Relaxed structures from a DFT study of Si substituting for Co at the coincidence interface of Si-terminated CoSi2(111) with two sheets of graphene

They can include metastable forms and reference structures, such as a clean host or a free molecule. Learned potentials proposed many of the starting structures, and made any amorphous part.

A periodic cell (Co31Si65), relaxed in r2SCAN+rVV10:
96
Lattice="10.6141 0 0 0 10.6141 0 0 0 10.6141" pbc="T T T"
Si 1.302 1.334 1.326
Si 9.304 1.335 1.326
Si 1.32 3.988 1.325
Si 3.972 4.005 1.325
Si 6.631 4.006 1.328
Si 9.287 3.986 1.321
Si 1.322 6.634 1.32
Si 3.972 6.618 1.33
Si 6.634 6.616 1.324
Si 9.284 6.637 1.325
Si 1.301 9.289 1.327
Si 9.305 9.288 1.325
Si 3.893 1.416 1.408
Si 6.713 1.414 1.405
Si 3.895 9.208 1.404
Si 6.712 9.208 1.408
Co 2.658 0.004 2.641
Co 7.948 0.005 2.642
Co 5.302 2.652 2.641
Co 5.303 7.973 2.642
Co 10.609 2.66 2.652
Co 2.647 5.312 2.652
Co 7.959 5.312 2.652
Co 10.61 7.962 2.651
Si 1.321 1.333 3.98
Si 3.975 1.333 3.995
Si 6.63 1.336 3.999
Si 9.285 1.329 3.976
Si 1.323 3.984 3.975
Si 3.976 3.989 3.979
Si 6.631 3.986 3.977
Si 9.283 3.986 3.98
Si 1.321 6.639 3.98
Si 3.978 6.635 3.977
Si 6.628 6.638 3.981
Si 9.285 6.636 3.975
Si 1.323 9.29 3.975
Si 3.971 9.29 4
Si 6.634 9.288 3.995
Si 9.284 9.294 3.98
Co 5.303 0.004 5.303
Co 10.61 0.005 5.303
Co 2.648 2.661 5.304
Co 7.959 2.66 5.303
Co 5.303 5.312 5.303
Co 10.61 5.311 5.303
Co 2.647 7.963 5.303
Co 7.959 7.962 5.303
Si 1.322 1.329 6.626
Si 3.972 1.335 6.611
Si 6.635 1.333 6.606
Si 9.283 1.333 6.631
Si 1.321 3.986 6.631
Si 3.979 3.985 6.626
Si 6.628 3.988 6.629
Si 9.285 3.984 6.626
Si 1.323 6.637 6.626
Si 3.975 6.638 6.629
Si 6.63 6.635 6.627
Si 9.284 6.638 6.631
Si 1.321 9.294 6.63
Si 3.977 9.287 6.607
Si 6.632 9.29 6.611
Si 9.285 9.29 6.626
Co 2.657 0.004 7.964
Co 7.949 0.005 7.965
Co 5.303 2.65 7.965
Co 10.611 2.661 7.954
Co 2.647 5.311 7.954
Co 7.959 5.311 7.954
Co 5.304 7.971 7.965
Co 10.611 7.962 7.953
Si 3.894 1.414 9.198
Si 6.711 1.415 9.202
Si 3.892 9.209 9.201
Si 6.713 9.207 9.198
Si 1.301 1.334 9.281
Si 9.305 1.334 9.278
Si 1.322 3.986 9.281
Si 3.972 4.007 9.283
Si 6.634 4.004 9.277
Si 9.284 3.989 9.286
Si 1.319 6.637 9.285
Si 3.975 6.616 9.278
Si 6.634 6.618 9.281
Si 9.286 6.634 9.281
Si 1.302 9.288 9.279
Si 9.304 9.289 9.28
Si 5.303 0.004 10.61
Co 10.61 0.004 10.61
Co 2.656 2.65 10.61
Co 7.948 2.651 10.61
Co 5.303 5.311 10.61
Co 10.61 5.311 10.61
Co 2.658 7.971 10.61
Co 7.95 7.973 10.61

A periodic cell (C84Co35Si73), relaxed in r2SCAN+rVV10 with the first 69 atoms held:
192
Lattice="5.6295 9.7506 0 -11.259 0 0 0 0 20.6422" pbc="T T T"
C -9.938 0.454 15.361
C -2.432 0.453 15.366
C -4.844 0.918 15.366
C -1.091 0.918 15.361
C -7.257 1.382 15.364
C -3.504 1.382 15.369
C -9.669 1.847 15.358
C -5.916 1.847 15.364
C -8.33 2.31 15.364
C -0.823 2.311 15.358
C -3.235 2.775 15.366
C 0.517 2.775 15.361
C -5.648 3.239 15.358
C -1.894 3.239 15.364
C -8.061 3.704 15.366
C -4.308 3.704 15.361
C -6.72 4.168 15.361
C 0.786 4.169 15.366
C -1.627 4.632 15.364
C 2.126 4.632 15.369
C -4.04 5.097 15.358
C -0.287 5.098 15.364
C -6.452 5.561 15.358
C -2.7 5.56 15.364
C -5.112 6.025 15.361
C 2.394 6.025 15.366
C -0.019 6.489 15.358
C 3.735 6.489 15.364
C -2.432 6.954 15.366
C 1.321 6.954 15.361
C -4.844 7.419 15.366
C -1.091 7.419 15.361
C -3.504 7.883 15.369
C 4.002 7.883 15.364
C -5.916 8.348 15.364
C 1.59 8.347 15.358
C -0.823 8.812 15.358
C 2.929 8.811 15.364
C -3.236 9.276 15.366
C 0.517 9.275 15.361
C -1.895 9.74 15.364
C 5.611 9.74 15.358
Si -9.134 0.296 18.769
Si -5.378 0.299 18.769
Si -1.629 0.3 18.769
Si -3.504 3.547 18.769
Si 0.252 3.55 18.769
Si -7.258 3.551 18.769
Si -5.378 6.8 18.769
Si -1.629 6.801 18.769
Si 2.125 6.797 18.769
Co -9.133 2.464 19.424
Co -5.382 2.466 19.424
Co -1.626 2.467 19.424
Co -7.255 5.717 19.424
Co -3.503 5.714 19.424
Co 0.248 5.716 19.424
Co -5.382 8.966 19.424
Co -1.626 8.968 19.424
Co 2.126 8.964 19.424
Si -7.257 1.382 20.189
Si -3.504 1.382 20.186
Si 0.249 1.382 20.189
Si -5.38 4.632 20.189
Si -1.627 4.632 20.189
Si 2.126 4.632 20.186
Si -3.504 7.883 20.186
Si 0.249 7.883 20.189
Si 4.002 7.883 20.189
Si -9.136 2.462 1.069
Si -5.381 2.463 1.071
Si -1.624 2.462 1.068
Si -7.257 5.718 1.067
Si -3.505 5.717 1.068
Si 0.248 5.714 1.064
Si -5.381 8.964 1.066
Si -1.631 8.963 1.068
Si 2.129 8.962 1.068
Co -3.497 1.376 1.849
Co 0.249 1.377 1.839
Co -1.626 4.631 1.84
Co 2.125 4.631 1.837
Co -3.507 7.882 1.837
Co 0.249 7.88 1.839
Co 4.005 7.881 1.839
Co -7.264 1.376 1.851
Co -5.381 4.638 1.851
Si -9.137 0.294 2.61
Si -5.38 0.296 2.575
Si -1.624 0.295 2.609
Si -7.257 3.548 2.576
Si -3.503 3.547 2.577
Si 0.25 3.545 2.578
Si -5.38 6.801 2.611
Si -1.629 6.799 2.578
Si 2.127 6.798 2.578
Si 0.245 1.375 4.123
Si -1.63 4.623 4.136
Si 2.12 4.623 4.135
Si -3.505 7.871 4.122
Si 0.245 7.87 4.136
Si 3.996 7.871 4.123
Si -7.278 1.362 4.156
Si -3.491 1.363 4.153
Si -5.385 4.641 4.155
Co -9.165 0.273 4.927
Co -5.385 0.285 4.871
Co -1.606 0.273 4.925
Co -7.265 3.54 4.872
Co -3.505 3.539 4.873
Co 0.244 3.531 4.88
Co -5.384 6.819 4.927
Co -1.638 6.791 4.88
Co 2.127 6.791 4.88
Si -5.386 2.454 5.647
Si 0.244 5.704 5.637
Si -9.134 2.464 5.655
Si -1.636 2.463 5.655
Si -7.268 5.697 5.655
Si -3.502 5.696 5.655
Si -5.386 8.954 5.666
Si -1.622 8.953 5.654
Si 2.111 8.953 5.654
Si -9.089 0.313 7.181
Si -5.383 0.278 7.176
Si -1.677 0.312 7.18
Si -7.267 3.541 7.177
Si -3.498 3.541 7.176
Si 0.246 3.555 7.158
Si -5.383 6.732 7.18
Si -1.614 6.777 7.158
Si 2.108 6.777 7.158
Co -9.135 2.436 7.95
Co -5.383 2.453 7.933
Co 0.247 5.703 7.923
Co -1.644 8.964 7.949
Co 2.137 8.963 7.949
Co -1.631 2.435 7.951
Co -7.243 5.711 7.952
Co -3.522 5.709 7.95
Si -5.384 8.952 8.403
Si -7.222 1.394 8.587
Si -3.545 1.394 8.58
Si -5.383 4.576 8.581
Si -1.632 4.62 8.585
Si 2.125 4.621 8.579
Si 0.246 7.873 8.578
Si 0.248 1.57 8.731
Si -3.332 7.77 8.726
Si 3.824 7.77 8.737
C -6.331 0.402 12.009
C -2.579 0.403 12.018
C -8.745 0.868 12.021
C -4.991 0.867 12.007
C -7.404 1.332 12.007
C 0.102 1.332 12.035
C -9.816 1.797 12.03
C -2.31 1.797 12.019
C -4.724 2.26 12.008
C -0.971 2.261 12.029
C -7.135 2.725 12.008
C -3.383 2.725 12.009
C -5.796 3.188 12.011
C 1.711 3.189 12.02
C -8.208 3.653 12.013
C -0.702 3.652 12.017
C -3.115 4.117 12.008
C 0.638 4.117 12.017
C -5.527 4.582 12.014
C -1.774 4.582 12.008
C -7.94 5.047 12.015
C -4.186 5.046 12.015
C -6.6 5.51 12.02
C 0.906 5.51 12.014
C -1.506 5.975 12.014
C 2.246 5.975 12.014
C -3.918 6.438 12.023
C -0.166 6.438 12.017
C -6.331 6.902 12.023
C -2.578 6.903 12.021
C -4.991 7.367 12.026
C 2.514 7.367 12.016
C 0.102 7.832 12.017
C 3.855 7.832 12.019
C -2.31 8.297 12.025
C 1.443 8.296 12.016
C -4.723 8.76 12.031
C -0.97 8.761 12.02
C -3.383 9.225 12.027
C 4.123 9.226 12.025
C 1.711 9.689 12.012
C 5.463 9.689 12.034

A slab (C84Co35Si73), relaxed in r2SCAN+rVV10 with the first 69 atoms held:
192
Lattice="5.6295 9.7506 0 -11.259 0 0 0 0 30.24" pbc="T T F"
C -9.938 0.454 9.83
C -2.432 0.453 9.834
C -4.844 0.918 9.834
C -1.091 0.918 9.83
C -7.257 1.382 9.833
C -3.504 1.382 9.837
C -9.669 1.847 9.827
C -5.916 1.847 9.832
C -8.33 2.31 9.832
C -0.823 2.311 9.827
C -3.235 2.775 9.834
C 0.517 2.775 9.83
C -5.648 3.239 9.827
C -1.894 3.239 9.832
C -8.061 3.704 9.834
C -4.308 3.704 9.83
C -6.72 4.168 9.83
C 0.786 4.169 9.834
C -1.627 4.632 9.833
C 2.126 4.632 9.837
C -4.04 5.097 9.827
C -0.287 5.098 9.832
C -6.452 5.561 9.827
C -2.7 5.56 9.832
C -5.112 6.025 9.83
C 2.394 6.025 9.834
C -0.019 6.489 9.827
C 3.735 6.489 9.832
C -2.432 6.954 9.834
C 1.321 6.954 9.83
C -4.844 7.419 9.834
C -1.091 7.419 9.83
C -3.504 7.883 9.837
C 4.002 7.883 9.833
C -5.916 8.348 9.832
C 1.59 8.347 9.827
C -0.823 8.812 9.827
C 2.929 8.811 9.832
C -3.236 9.276 9.834
C 0.517 9.275 9.83
C -1.895 9.74 9.832
C 5.611 9.74 9.827
Si -9.134 0.296 13.237
Si -5.378 0.299 13.237
Si -1.629 0.3 13.237
Si -3.504 3.547 13.237
Si 0.252 3.55 13.237
Si -7.258 3.551 13.237
Si -5.378 6.8 13.237
Si -1.629 6.801 13.237
Si 2.125 6.797 13.237
Co -9.133 2.464 13.892
Co -5.382 2.466 13.892
Co -1.626 2.467 13.892
Co -7.255 5.717 13.892
Co -3.503 5.714 13.892
Co 0.248 5.716 13.892
Co -5.382 8.966 13.892
Co -1.626 8.968 13.892
Co 2.126 8.964 13.892
Si -7.257 1.382 14.658
Si -3.504 1.382 14.655
Si 0.249 1.382 14.657
Si -5.38 4.632 14.657
Si -1.627 4.632 14.658
Si 2.126 4.632 14.655
Si -3.504 7.883 14.655
Si 0.249 7.883 14.657
Si 4.002 7.883 14.658
C -6.19 0.381 6.461
C -2.437 0.381 6.461
C -8.602 0.846 6.461
C -4.85 0.846 6.461
C -7.262 1.31 6.461
C 0.244 1.31 6.46
C -9.675 1.774 6.46
C -2.169 1.774 6.461
C -4.581 2.239 6.461
C -0.828 2.239 6.46
C -6.994 2.703 6.461
C -3.241 2.703 6.461
C -9.407 3.167 6.46
C -5.654 3.167 6.461
C -8.066 3.632 6.461
C -0.56 3.632 6.46
C -2.973 4.096 6.461
C 0.78 4.096 6.461
C -5.385 4.56 6.46
C -1.633 4.56 6.461
C -7.798 5.025 6.46
C -4.045 5.024 6.461
C -6.458 5.489 6.46
C 1.048 5.489 6.46
C -1.364 5.953 6.461
C 2.389 5.953 6.461
C -3.777 6.418 6.461
C -0.024 6.417 6.46
C -6.19 6.882 6.461
C -2.437 6.882 6.461
C -4.849 7.346 6.461
C 2.657 7.346 6.46
C 0.244 7.81 6.46
C 3.997 7.81 6.461
C -2.169 8.275 6.461
C 1.584 8.275 6.46
C -4.581 8.739 6.461
C -0.828 8.739 6.46
C -3.241 9.203 6.461
C 4.265 9.203 6.461
C -5.654 9.668 6.46
C 1.852 9.668 6.461
Si -9.138 2.462 16.18
Si -5.382 2.464 16.183
Si -1.625 2.462 16.18
Si -7.257 5.719 16.179
Si -3.505 5.718 16.179
Si 0.248 5.715 16.175
Si -5.382 8.964 16.175
Si -1.632 8.964 16.18
Si 2.129 8.962 16.179
Co 2.124 4.632 16.95
Co -3.508 7.883 16.949
Co -7.265 1.377 16.964
Co -3.498 1.377 16.961
Co 0.248 1.377 16.951
Co -5.381 4.64 16.963
Co -1.627 4.632 16.952
Co 0.248 7.88 16.95
Co 4.004 7.882 16.951
Si -9.139 0.295 17.726
Si -5.381 0.297 17.688
Si -1.625 0.296 17.726
Si -7.258 3.549 17.689
Si -3.504 3.548 17.691
Si 0.249 3.545 17.692
Si -5.381 6.803 17.727
Si -1.63 6.8 17.692
Si 2.126 6.799 17.692
Si 0.243 1.376 19.235
Si -1.632 4.625 19.249
Si 2.117 4.625 19.248
Si -3.508 7.873 19.234
Si 0.243 7.871 19.248
Si 3.995 7.873 19.235
Si -7.281 1.363 19.269
Si -3.492 1.364 19.267
Si -5.387 4.643 19.268
Co -9.167 0.275 20.044
Co -5.387 0.286 19.985
Co -1.607 0.274 20.043
Co -7.267 3.542 19.986
Co -3.507 3.542 19.987
Co 0.242 3.532 19.995
Co -5.386 6.82 20.045
Co -1.64 6.794 19.995
Co 2.126 6.793 19.995
Si -9.137 2.465 20.772
Si -5.388 2.455 20.759
Si -1.638 2.464 20.772
Si -7.27 5.699 20.771
Si -3.505 5.698 20.772
Si 0.242 5.706 20.751
Si -5.387 8.956 20.781
Si -1.625 8.955 20.771
Si 2.109 8.955 20.77
Si -9.096 0.313 22.3
Si -5.386 0.279 22.29
Si -1.676 0.313 22.299
Si -7.271 3.544 22.29
Si -3.5 3.544 22.29
Si 0.244 3.554 22.274
Si -5.385 6.739 22.3
Si -1.619 6.781 22.274
Si 2.107 6.781 22.274
Co -5.386 2.455 23.044
Co 0.244 5.705 23.036
Co -9.138 2.438 23.068
Co -1.634 2.437 23.069
Co -7.246 5.714 23.068
Co -3.525 5.713 23.069
Co -1.648 8.966 23.067
Co 2.135 8.965 23.066
Si -5.386 8.957 23.526
Si -7.223 1.397 23.696
Si -3.55 1.397 23.696
Si -5.386 4.577 23.696
Si -1.634 4.622 23.697
Si 2.122 4.623 23.697
Si 0.243 7.875 23.696
Si 0.244 1.577 23.867
Si -3.333 7.771 23.863
Si 3.821 7.772 23.863

A slab (C84Co35Si73), relaxed in r2SCAN+rVV10 with the first 69 atoms held:
192
Lattice="5.6295 9.7506 0 -11.259 0 0 0 0 30.24" pbc="T T F"
C -9.938 0.454 9.83
C -2.432 0.453 9.834
C -4.844 0.918 9.834
C -1.091 0.918 9.83
C -7.257 1.382 9.833
C -3.504 1.382 9.837
C -9.669 1.847 9.827
C -5.916 1.847 9.832
C -8.33 2.31 9.832
C -0.823 2.311 9.827
C -3.235 2.775 9.834
C 0.517 2.775 9.83
C -5.648 3.239 9.827
C -1.894 3.239 9.832
C -8.061 3.704 9.834
C -4.308 3.704 9.83
C -6.72 4.168 9.83
C 0.786 4.169 9.834
C -1.627 4.632 9.833
C 2.126 4.632 9.837
C -4.04 5.097 9.827
C -0.287 5.098 9.832
C -6.452 5.561 9.827
C -2.7 5.56 9.832
C -5.112 6.025 9.83
C 2.394 6.025 9.834
C -0.019 6.489 9.827
C 3.735 6.489 9.832
C -2.432 6.954 9.834
C 1.321 6.954 9.83
C -4.844 7.419 9.834
C -1.091 7.419 9.83
C -3.504 7.883 9.837
C 4.002 7.883 9.833
C -5.916 8.348 9.832
C 1.59 8.347 9.827
C -0.823 8.812 9.827
C 2.929 8.811 9.832
C -3.236 9.276 9.834
C 0.517 9.275 9.83
C -1.895 9.74 9.832
C 5.611 9.74 9.827
Si -9.134 0.296 13.237
Si -5.378 0.299 13.237
Si -1.629 0.3 13.237
Si -3.504 3.547 13.237
Si 0.252 3.55 13.237
Si -7.258 3.551 13.237
Si -5.378 6.8 13.237
Si -1.629 6.801 13.237
Si 2.125 6.797 13.237
Co -9.133 2.464 13.892
Co -5.382 2.466 13.892
Co -1.626 2.467 13.892
Co -7.255 5.717 13.892
Co -3.503 5.714 13.892
Co 0.248 5.716 13.892
Co -5.382 8.966 13.892
Co -1.626 8.968 13.892
Co 2.126 8.964 13.892
Si -7.257 1.382 14.658
Si -3.504 1.382 14.655
Si 0.249 1.382 14.657
Si -5.38 4.632 14.657
Si -1.627 4.632 14.658
Si 2.126 4.632 14.655
Si -3.504 7.883 14.655
Si 0.249 7.883 14.657
Si 4.002 7.883 14.658
C -6.154 0.457 6.459
C -2.401 0.457 6.459
C -8.566 0.922 6.458
C -4.813 0.922 6.459
C -7.226 1.386 6.459
C 0.28 1.386 6.458
C -9.639 1.85 6.458
C -2.133 1.85 6.458
C -4.545 2.315 6.458
C -0.792 2.315 6.458
C -6.958 2.779 6.458
C -3.205 2.779 6.459
C -9.371 3.243 6.458
C -5.618 3.243 6.458
C -8.03 3.708 6.459
C -0.524 3.708 6.459
C -2.937 4.172 6.459
C 0.816 4.172 6.459
C -5.349 4.636 6.458
C -1.597 4.636 6.459
C -7.762 5.101 6.458
C -4.009 5.1 6.458
C -6.422 5.565 6.458
C 1.084 5.565 6.459
C -1.328 6.029 6.459
C 2.425 6.029 6.459
C -3.741 6.493 6.458
C 0.012 6.493 6.459
C -6.154 6.958 6.458
C -2.401 6.958 6.459
C -4.813 7.422 6.459
C 2.693 7.422 6.459
C 0.28 7.886 6.458
C 4.033 7.886 6.459
C -2.133 8.351 6.458
C 1.62 8.351 6.458
C -4.545 8.815 6.458
C -0.792 8.815 6.458
C -3.205 9.279 6.459
C 4.301 9.279 6.458
C -5.618 9.744 6.458
C 1.889 9.744 6.458
Si -9.138 2.462 16.18
Si -5.382 2.464 16.183
Si -1.625 2.462 16.18
Si -7.257 5.719 16.179
Si -3.505 5.718 16.179
Si 0.248 5.715 16.175
Si -5.382 8.964 16.175
Si -1.632 8.964 16.18
Si 2.129 8.962 16.179
Co 2.124 4.632 16.95
Co -3.508 7.883 16.949
Co -7.265 1.377 16.964
Co -3.498 1.377 16.961
Co 0.248 1.377 16.951
Co -5.381 4.64 16.963
Co -1.627 4.632 16.952
Co 0.248 7.88 16.95
Co 4.004 7.882 16.951
Si -9.139 0.295 17.726
Si -5.381 0.297 17.689
Si -1.625 0.295 17.726
Si -7.258 3.548 17.69
Si -3.504 3.548 17.691
Si 0.249 3.545 17.692
Si -5.381 6.803 17.727
Si -1.63 6.8 17.693
Si 2.126 6.799 17.692
Si 0.243 1.376 19.235
Si -1.631 4.625 19.249
Si 2.117 4.625 19.248
Si -3.508 7.873 19.234
Si 0.244 7.871 19.248
Si 3.995 7.873 19.235
Si -7.28 1.364 19.269
Si -3.492 1.364 19.267
Si -5.386 4.643 19.268
Co -9.166 0.275 20.044
Co -5.386 0.286 19.985
Co -1.607 0.274 20.043
Co -7.267 3.542 19.986
Co -3.507 3.542 19.987
Co 0.243 3.532 19.996
Co -5.386 6.821 20.045
Co -1.64 6.794 19.996
Co 2.126 6.793 19.995
Si -9.136 2.465 20.772
Si -5.388 2.455 20.759
Si -1.638 2.464 20.772
Si -7.269 5.699 20.771
Si -3.504 5.698 20.773
Si 0.242 5.706 20.752
Si -5.387 8.956 20.781
Si -1.625 8.955 20.771
Si 2.11 8.955 20.77
Si -9.096 0.313 22.3
Si -5.385 0.279 22.29
Si -1.676 0.313 22.3
Si -7.271 3.544 22.29
Si -3.499 3.544 22.29
Si 0.244 3.554 22.275
Si -5.385 6.739 22.3
Si -1.618 6.782 22.274
Si 2.107 6.781 22.274
Co -5.386 2.455 23.044
Co 0.244 5.705 23.036
Co -9.138 2.438 23.069
Co -1.634 2.437 23.069
Co -7.246 5.714 23.069
Co -3.524 5.713 23.07
Co -1.647 8.966 23.067
Co 2.135 8.965 23.067
Si -5.386 8.957 23.525
Si -7.222 1.397 23.697
Si -3.549 1.397 23.696
Si -5.385 4.577 23.696
Si -1.633 4.623 23.698
Si 2.122 4.623 23.698
Si 0.243 7.875 23.696
Si 0.244 1.578 23.867
Si -3.333 7.771 23.864
Si 3.821 7.772 23.863
